Relaxed structures: amorphous Sb25Ge11Se64

A learned potential made each cell by melting and quenching, and DFT then relaxed it at 0 K.

A cell of the glass, with its volume free (Ge11Sb24Se62), relaxed in r2SCAN+rVV10:
97
Lattice="14.4049 0 0 0 14.4049 0 0 0 14.4049" pbc="T T T"
Se 4.691 2.649 0.541
Se 10.437 7.763 0.46
Se 3.695 6.41 0.809
Se 10.471 11.416 0.814
Se 13.853 9.477 0.977
Se 0.629 3.69 1.096
Sb 13.551 5.811 1.095
Ge 2.362 13.131 1.055
Se 4.636 13.768 1.435
Se 6.496 10.333 1.542
Se 8.404 4.636 1.656
Ge 11.563 9.47 1.674
Ge 10.572 3.699 1.947
Se 2.56 10.851 1.876
Se 0.735 0.021 2.011
Se 0.325 7.746 2.42
Ge 4.724 11.661 2.536
Se 10.385 1.44 2.635
Sb 7.741 1.741 2.635
Se 7.721 13.49 3.029
Sb 1.416 2.816 3.419
Se 11.63 5.115 3.525
Se 5.966 5.806 3.454
Sb 9.685 7.07 3.481
Se 7.507 9.573 3.556
Sb 5.194 8.229 3.764
Se 11.334 9.053 3.978
Se 1.594 5.47 4.109
Se 4.91 2.508 4.228
Se 13.489 2.018 4.339
Se 4.721 11.709 4.872
Sb 2.402 10.395 5.029
Se 0.683 12.323 4.978
Ge 8.55 13.845 5.195
Se 10.834 13.165 5.423
Sb 4.516 5.144 5.546
Se 8.42 1.74 5.861
Se 9.124 6.554 6.057
Se 14.391 8.186 6.145
Ge 6.063 2.203 6.203
Ge 0.815 5.948 6.309
Se 4.863 7.85 6.28
Se 1.99 2.309 6.567
Ge 14.05 2.585 6.562
Sb 7.837 8.672 6.805
Se 7.58 12.41 6.834
Se 13.234 4.806 6.875
Ge 9.919 12.071 7.314
Se 4.87 0.555 7.426
Se 6.192 4.211 7.429
Sb 0.886 12.642 7.554
Se 10.185 9.745 7.718
Se 2.763 10.743 7.664
Se 2.462 5.959 8.013
Se 13.092 0.975 8.059
Se 13.406 11.027 8.388
Se 10.205 4.268 8.582
Sb 0.572 8.968 8.563
Sb 2.746 3.355 8.884
Se 7.266 7.178 8.977
Sb 6.631 0.28 9.275
Sb 10.369 6.758 9.335
Se 10.473 13.083 9.374
Se 13.149 7.057 9.713
Se 5.368 12.491 9.942
Se 2.296 0.56 9.995
Ge 0.111 1.399 9.999
Se 0.398 3.728 10.006
Sb 8.746 11.296 10.224
Sb 4.44 9.519 10.657
Sb 11.375 3.654 10.809
Se 6.891 8.6 10.812
Se 5.865 1.702 11.327
Se 3.148 7.379 11.347
Se 9.516 1.906 11.367
Se 10.329 9.617 11.453
Se 13.027 0.554 11.617
Se 10.346 5.89 11.834
Se 0.326 10.002 11.817
Se 2.909 4.116 12.116
Sb 13.014 8.024 12.143
Sb 5.714 12.904 12.47
Sb 3.524 1.619 12.566
Se 8.356 12.571 12.557
Se 6.444 5.454 12.677
Se 12.999 11.252 12.903
Se 4.951 10.403 13.029
Se 0.382 6.238 13.07
Se 1.875 12.97 13.126
Sb 8.414 3.99 13.438
Sb 10.34 0.96 13.739
Sb 2.292 8 13.731
Sb 9.029 9.809 13.746
Ge 4.495 4.675 13.801
Sb 13.86 13.616 13.769
Se 11.594 3.282 14.203
Se 7.771 1.382 14.303

A cell of the glass, with its volume free (Ge11Sb26Se66), relaxed in r2SCAN+rVV10:
103
Lattice="14.5383 0 0 0 14.5383 0 0 0 14.5383" pbc="T T T"
Sb 6.038 5.762 0.072
Se 11.38 6.89 0.159
Sb 0.769 3.226 0.326
Se 8.825 10.959 0.368
Se 6.808 12.233 0.737
Se 13.075 0.126 0.788
Se 3.658 9.714 0.819
Sb 13.281 8.424 1.056
Se 0.754 0.707 1.289
Se 13.021 3.956 1.274
Se 8.164 4.961 1.454
Sb 9.045 0.513 1.552
Se 0.495 11.425 1.909
Sb 9.447 7.137 2.014
Sb 10.726 11.868 1.982
Sb 5.812 9.104 2.134
Se 2.234 4.248 2.317
Se 3.771 13.434 2.291
Se 4.02 2.738 2.449
Ge 2.797 11.215 2.424
Se 10.142 2.594 2.67
Sb 12.73 1.872 2.772
Se 11.744 9.61 2.839
Ge 6.054 13.012 2.938
Se 0.164 7.23 3.001
Se 4.649 6.958 3.078
Se 7.012 0.668 3.183
Se 8.784 11.485 3.703
Se 10.873 5.785 3.871
Sb 0.076 10.324 4.263
Se 2.71 10.338 4.618
Se 10.87 14.394 4.592
Ge 3.502 2.12 4.724
Se 1.427 1.007 4.939
Se 6.95 4.248 4.854
Ge 6.126 6.452 4.853
Se 7.984 7.947 4.907
Se 5.931 11.741 4.928
Se 13.968 12.807 5.029
Se 13.535 4.015 5.053
Sb 13.461 6.647 5.248
Ge 9.733 12.568 5.598
Sb 9.034 1.379 5.693
Se 5.173 0.916 5.917
Se 2.945 4.148 5.9
Sb 9.353 6.037 6.107
Sb 3.97 13.12 6.148
Ge 0.883 3.008 6.153
Se 10.989 10.803 6.486
Se 1.246 6.843 6.616
Sb 12.804 1.15 6.846
Se 5.054 6.63 6.959
Ge 12.947 12.033 6.991
Se 8.391 13.75 7.108
Se 10.693 2.619 7.407
Sb 5.843 4.185 7.458
Se 10.401 7.934 7.68
Se 14.121 10.044 7.681
Se 3.297 9.463 7.929
Se 7.196 9.651 8.201
Se 0.143 2.264 8.288
Se 5.249 12.938 8.453
Se 12.374 13.741 8.537
Se 12.9 5.358 8.802
Se 1.499 13.107 8.753
Se 7.911 4.842 8.917
Ge 5.127 10.609 8.925
Ge 1.529 10.781 8.89
Sb 0.259 7.09 8.982
Se 4.289 4.566 9.789
Se 3.219 1.325 9.888
Sb 10.606 6.619 9.89
Sb 10.141 1.008 10.123
Ge 8.307 10.052 10.267
Se 7.483 0.978 10.371
Se 10.33 11.27 10.39
Se 1.281 4.912 10.46
Sb 6.153 6.308 10.553
Sb 3.224 13.485 10.928
Se 12.454 8.144 11.048
Se 1.26 10.098 11.13
Se 10.563 3.347 11.189
Se 4.881 10.263 11.268
Se 8.62 8.002 11.372
Sb 14.153 12.162 11.403
Sb 4.943 2.407 11.455
Se 6.901 11.368 11.698
Sb 13.483 4.934 11.77
Se 11.008 14.295 12.319
Se 13.97 2.379 12.429
Se 7.265 4.929 12.455
Ge 2.535 5.447 12.494
Se 4.003 7.197 12.484
Sb 10.923 9.725 12.482
Se 1.233 13.662 12.716
Sb 7.511 14.351 12.707
Se 4.937 0.129 13.102
Sb 11.426 2.117 13.373
Se 3.293 3.344 13.391
Se 12.878 11.162 13.504
Se 0.588 5.869 13.857
Se 8.14 1.958 14.131
Se 6.974 8.197 14.517

A cell of the glass, with its volume free (Ge11Sb24Se62), relaxed in r2SCAN+rVV10:
97
Lattice="14.4028 0 0 0 14.4028 0 0 0 14.4028" pbc="T T T"
Se 1.07 1.034 0.049
Se 12.731 13.136 0.176
Se 11.965 2.562 0.307
Se 8.619 3.353 0.66
Sb 2.214 8.66 0.841
Se 1.048 11.069 0.871
Se 4.789 1.878 1.03
Se 3.736 6.51 0.978
Sb 4.822 13.727 1.403
Sb 13.091 9.089 1.518
Se 7.1 4.688 1.872
Se 9.833 7.151 1.972
Se 4.275 10.34 2.259
Ge 11.743 12.745 2.257
Se 1.239 4.026 2.462
Se 10.31 10.883 2.581
Se 2.583 13.928 2.657
Se 10.376 0.197 2.798
Ge 2.539 5.938 2.954
Se 11.871 7.273 3.161
Sb 1.882 11.514 3.267
Ge 8.76 5.597 3.37
Sb 13.132 4.01 3.458
Se 1.442 7.971 3.496
Se 6.215 13.645 3.736
Se 13.552 12.502 3.8
Sb 6.989 1.701 4.219
Se 7.284 10.001 4.212
Se 10.091 3.825 4.272
Sb 4.86 9.014 4.429
Se 13.285 1.608 4.464
Se 4.161 5.22 4.527
Sb 9.019 13.14 4.535
Sb 3.361 2.743 4.691
Sb 12.035 10.304 4.782
Se 7.537 6.279 5.304
Se 13.447 5.396 5.648
Ge 8.153 8.532 5.834
Se 1.734 13.822 5.814
Se 8.718 0.895 5.985
Se 0.113 10.068 6.129
Se 11.311 12.543 6.128
Se 5.416 2.186 6.179
Ge 0.386 1.342 6.282
Sb 10.916 5.333 6.33
Se 3.898 10.668 6.272
Se 10.331 8.858 6.615
Se 1.9 3.076 6.833
Se 1.809 6.631 7.057
Se 7.111 12.544 7.405
Se 6.788 8.536 7.804
Ge 0.432 8.552 7.833
Ge 5.706 10.669 7.845
Se 11.507 3.492 8.067
Sb 0.817 12.956 8.112
Sb 10.149 11.521 8.235
Se 13.675 0.707 8.268
Se 4.916 4.852 8.522
Sb 0.436 5.25 8.938
Sb 3.696 7.226 8.934
Se 13.138 7.282 8.906
Se 12.552 10.963 9.069
Se 3.056 13.878 9.07
Se 10.037 14.14 9.083
Sb 9.207 3.147 9.249
Se 8.68 5.705 9.231
Se 1.902 9.727 9.283
Ge 7.772 13.639 9.525
Se 6.184 0.946 9.729
Ge 6.503 5.445 10.13
Se 5 10.883 10.089
Se 2.122 6.181 10.743
Sb 7.371 10.126 11.019
Se 5.75 7.509 11.081
Sb 2.089 14.313 11.401
Se 12.657 0.668 11.64
Se 3.582 2.209 11.563
Sb 0.834 8.97 11.619
Sb 12.174 11.542 11.561
Se 10.27 3.164 11.691
Se 7.974 12.61 11.673
Se 0.328 11.579 12.031
Se 6.431 4.024 12.088
Se 11.693 9.032 12.07
Sb 5.679 0.738 12.332
Se 0.435 3.933 12.257
Se 4.025 13.119 12.691
Se 3.148 9.226 12.836
Ge 8.652 4.392 12.896
Se 9.065 6.718 12.906
Ge 13.762 2.118 13.195
Sb 10.955 0.404 13.628
Sb 6.624 7.27 13.586
Se 6.905 9.857 13.561
Sb 2.6 3.057 13.949
Se 11.07 9.554 14.306
Se 0.009 7.474 14.372

A cell of the glass, with its volume free (Ge11Sb26Se66), relaxed in r2SCAN+rVV10:
103
Lattice="14.6347 0 0 0 14.6347 0 0 0 14.6347" pbc="T T T"
Se 5.421 4.412 0.134
Sb 10.878 6.439 0.147
Ge 3.748 6.092 0.32
Se 4.71 8.221 0.422
Se 11.826 9.94 0.688
Sb 0.548 3.977 0.956
Se 0.854 13.633 1.08
Se 4.474 13.908 1.243
Se 8.212 10.666 1.35
Se 7.967 1.416 1.471
Se 10.797 13.444 1.759
Se 2.512 11.027 1.933
Se 2.378 5.417 2.139
Sb 8.761 4.274 2.206
Sb 6.67 7.938 2.187
Sb 2.52 0.783 2.302
Ge 6 0.546 2.561
Se 9.971 6.745 2.569
Se 1.597 9.052 2.812
Sb 10.523 11.025 2.75
Se 0.391 2.442 3.061
Se 11.003 3.158 3.062
Se 4.537 2.302 3.244
Se 13.763 5.979 3.299
Sb 9.41 0.262 3.436
Se 5.396 5.953 3.476
Se 5.535 9.864 3.561
Se 13.705 11.734 3.742
Sb 3.7 12.243 3.966
Se 7.084 13.717 4.075
Se 1.98 14.133 4.524
Sb 11.616 5.19 4.606
Sb 3.418 8.477 4.734
Se 11.895 8.654 4.79
Sb 0.651 4.612 4.971
Se 8.564 9.156 5.095
Se 7.552 3.723 5.258
Sb 14.266 9.711 5.322
Se 10.372 12.439 5.697
Ge 12.772 12.698 5.694
Se 13.249 0.366 5.865
Se 2.696 10.744 5.859
Sb 6.187 5.841 5.958
Sb 6.733 10.727 6.015
Se 13.265 3.83 6.28
Se 4.057 4.403 6.613
Se 1.472 7.325 6.65
Sb 10.575 9.897 6.667
Se 9.081 0.986 6.771
Sb 3.628 0.182 7.141
Se 1.9 2.142 7.315
Sb 9.133 3.48 7.328
Se 13.441 11.229 7.428
Se 5.335 9.025 7.468
Ge 2.806 5.898 8.006
Se 1.758 13.207 7.998
Sb 0.056 0.508 8.139
Se 8.719 7.214 8.253
Se 12.535 7.238 8.269
Sb 10.886 14.501 8.314
Se 8.188 11.105 8.366
Ge 7.252 9.017 8.891
Se 7.147 3.535 9
Se 0.996 4.901 9.229
Se 5.297 0.309 9.274
Se 11.487 2.143 9.486
Se 4.32 6.781 9.686
Ge 14.395 6.892 9.692
Se 1.027 8.85 10.109
Se 9.094 13.813 10.072
Sb 7.833 5.688 10.22
Se 4.003 11.545 10.184
Sb 11.133 7.406 10.51
Se 3.113 3.159 10.719
Se 10.22 4.98 10.824
Se 13.097 13.478 10.794
Ge 4.252 1.12 11.207
Se 6.781 8.983 11.177
Sb 6.385 11.667 11.198
Ge 12.507 1.065 11.362
Ge 4.043 5.215 11.493
Sb 8.91 1.251 11.554
Se 14.287 2.634 11.676
Se 13.25 6.336 11.723
Se 12.548 10.109 11.71
Se 2.39 14.306 11.753
Sb 3.553 10.04 12.259
Se 9.591 11.695 12.53
Sb 0.105 9.056 12.573
Se 6.137 5.318 12.695
Ge 1.073 1.228 12.964
Se 2.364 6.066 13.008
Se 1.389 11.294 13.026
Sb 12.109 12.347 13.01
Se 7.268 14.399 12.966
Se 5.697 1.512 13.07
Se 10.981 0.844 13.166
Se 9.111 7.846 13.477
Se 5.366 11.363 13.587
Ge 9.688 10.031 14.244
Se 9.455 4.309 14.323
Se 14.1 0.394 14.516
Se 2.478 2.458 14.488

A cell of the glass, with its volume free (Ge11Sb24Se62), relaxed in r2SCAN+rVV10:
97
Lattice="14.4023 0 0 0 14.4023 0 0 0 14.4023" pbc="T T T"
Sb 9.407 11.846 0.003
Se 13.684 6.582 0.218
Sb 4.176 0.32 0.299
Se 3.626 12.237 0.529
Se 7.302 13.324 0.48
Se 8.368 9.555 0.833
Se 2.858 4.318 0.99
Ge 12.745 10.025 1.307
Se 8.716 5.893 1.516
Se 0.679 9.79 1.736
Sb 5.843 11.482 1.668
Se 6.301 2.767 1.856
Sb 11.191 5.085 2.014
Se 13.691 2.972 2.096
Sb 1.698 2.245 2.158
Se 11.291 8.479 2.371
Se 12.486 12.154 2.42
Se 5.388 6.55 2.464
Ge 4.592 4.316 2.568
Se 10.134 2.756 2.76
Ge 8.12 3.984 2.763
Ge 0.19 11.519 3.323
Se 1.475 13.474 3.588
Se 5.08 13.912 3.855
Se 9.021 14.122 3.931
Se 1.85 7.017 4.144
Se 3.766 10.269 4.068
Se 8.066 8.232 4.45
Sb 12.705 7.759 4.469
Se 11.299 5.579 4.612
Ge 6.464 6.506 4.567
Se 3.789 3.629 4.711
Sb 9.744 11.755 4.776
Se 7.572 4.455 5.035
Se 12.388 1.489 5.125
Sb 3.313 12.568 5.242
Ge 2.085 9.111 5.264
Ge 7.066 13.817 5.269
Se 0.112 10.474 5.478
Ge 3.101 5.674 5.714
Sb 14.139 3.525 6.137
Se 7.513 11.699 6.167
Se 5.041 6.916 6.423
Se 11.325 8.912 6.357
Sb 9.311 7.291 6.509
Se 11.631 12.139 6.601
Se 6.963 1.242 6.747
Sb 10.426 2.991 6.728
Ge 12.228 14.4 6.924
Se 1.778 4.985 7.513
Se 2.736 9.1 7.544
Se 1.023 1.817 7.633
Se 12.34 4.383 7.861
Se 14.372 14.08 7.9
Se 8.077 9.09 8.012
Se 10.555 0.915 8.324
Sb 0.478 8.198 8.397
Se 4.11 1.32 8.695
Se 8.534 3.611 8.758
Se 6.137 12.245 8.97
Sb 6.478 0.443 9.221
Se 2.633 12.293 9.602
Se 13.729 10.197 9.725
Sb 7.776 5.996 9.823
Sb 9.988 9.309 9.753
Se 5.269 5.367 9.874
Se 4.942 9.162 10.243
Se 1.583 6.921 10.357
Se 9.907 11.847 10.363
Sb 10.532 3.398 10.707
Sb 2.724 1.098 10.897
Se 13.343 2.115 10.921
Ge 0.978 11.356 10.986
Se 11.808 6.64 11.096
Sb 4.715 11.675 11.077
Se 2.412 3.699 11.287
Sb 12.375 14.165 11.316
Se 9.36 1.207 11.467
Ge 3.166 8.289 11.502
Se 8.39 8.556 11.649
Se 8.516 4.93 12.128
Se 8.314 12.188 12.067
Se 4.946 0.626 12.209
Sb 4.642 4.576 12.276
Sb 13.656 8.031 12.454
Se 0.055 12.928 12.467
Se 2.021 10.014 12.706
Sb 10.037 6.989 12.952
Se 0.47 4.982 13.235
Se 3.778 6.858 13.285
Se 12.002 9.967 13.457
Se 11.224 3.739 13.608
Sb 13.659 2.65 13.657
Sb 9.822 1.525 14.012
Se 11.868 14.335 13.95
Se 1.645 0.808 14.343
Se 6.225 9.641 14.277

A cell of the glass, with its volume free (Ge11Sb26Se66), relaxed in r2SCAN+rVV10:
103
Lattice="14.7621 0 0 0 14.7621 0 0 0 14.7621" pbc="T T T"
Se 4.487 11.257 0.08
Ge 4.423 13.627 0.155
Sb 10.821 0.131 0.319
Se 0.45 2.897 0.344
Se 11.608 3.704 0.372
Sb 2.81 6.331 0.379
Se 5.543 3.164 0.537
Se 2.334 14.657 0.573
Se 9.895 12.531 1.017
Sb 10.429 6.541 1.087
Se 8.974 8.79 1.265
Se 9.114 1.72 1.442
Se 8.286 5.162 1.624
Sb 6.816 7.363 1.705
Se 6.07 14.314 1.715
Se 3.444 8.412 1.799
Sb 13.889 11.297 1.839
Sb 13.357 3.179 2.162
Se 12.58 0.18 2.387
Se 13.927 5.947 2.42
Se 1.448 5.345 2.662
Se 14.747 9.17 3.16
Se 4.719 5.481 3.411
Ge 9.732 12.447 3.377
Se 0.678 12.756 3.391
Se 7.86 11.088 3.962
Se 10.558 3.111 4.106
Sb 2.852 7.178 4.091
Ge 11.202 0.805 4.205
Sb 9.522 9.116 4.373
Ge 1.251 10.708 4.411
Se 11.573 11.432 4.448
Sb 3.583 3.373 4.494
Se 3.659 10.533 4.519
Se 9.161 14.446 4.512
Se 7.517 7.402 4.915
Se 13.218 6.39 4.951
Se 9.252 5.832 5.204
Se 5.703 2.455 5.641
Se 5.56 13.513 5.655
Se 2.091 0.657 5.755
Se 13.961 4.333 5.762
Ge 11.88 3.187 6.098
Se 12.553 0.897 6.177
Se 2.404 4.832 6.288
Ge 4.431 0.652 6.438
Sb 3.522 12.185 6.571
Se 0.589 10.406 6.674
Sb 13.984 12.612 6.863
Se 9.474 9.373 7.042
Sb 10.176 11.853 7.133
Se 3.891 8.073 7.323
Se 12.33 7.275 7.372
Sb 6.227 9.294 7.493
Sb 9.915 6.237 7.711
Se 6.264 5.273 7.922
Ge 1.696 0.622 8.137
Se 10.709 3.731 8.072
Sb 3.696 5.753 8.435
Se 0.378 2.552 8.545
Se 0.979 7.189 8.518
Se 12.369 11.357 8.488
Se 4.871 11.284 8.618
Se 3.985 0.675 8.804
Sb 13.781 5.599 8.849
Se 0.55 13.455 8.959
Se 8.477 11.974 9.34
Sb 6.524 3.418 9.684
Se 6.92 8.34 9.802
Se 11.257 14.736 9.779
Sb 2.353 10.331 9.948
Se 10.768 8.793 10.331
Ge 8.612 9.877 10.425
Sb 8.894 0.648 10.574
Se 8.698 4.529 10.633
Ge 0.306 2.513 10.948
Se 14.514 9.886 11
Se 13.058 6.565 11.211
Sb 10.976 12.574 11.204
Se 2.838 12.397 11.407
Se 1.471 0.577 11.587
Se 4.954 4.162 11.609
Sb 0.783 7.289 11.565
Se 3.653 8.852 11.672
Se 12.878 2.571 11.774
Se 1.442 4.397 11.861
Se 9.279 2.754 12.1
Sb 4.9 11.106 12.269
Se 9.023 13.86 12.639
Ge 10.48 8.698 12.693
Se 13.067 13.101 12.738
Se 8.551 10.112 12.811
Se 4.924 14.638 12.787
Ge 13.847 10.897 13.045
Se 10.131 6.414 13.26
Sb 13.781 4.419 13.44
Sb 2.999 1.615 13.462
Sb 6.781 4.677 13.508
Se 5.734 7.016 14.008
Se 12.332 9.299 14.078
Se 0.545 7.275 14.275
Se 0.816 11.099 14.619
Sb 7.075 1.104 14.678
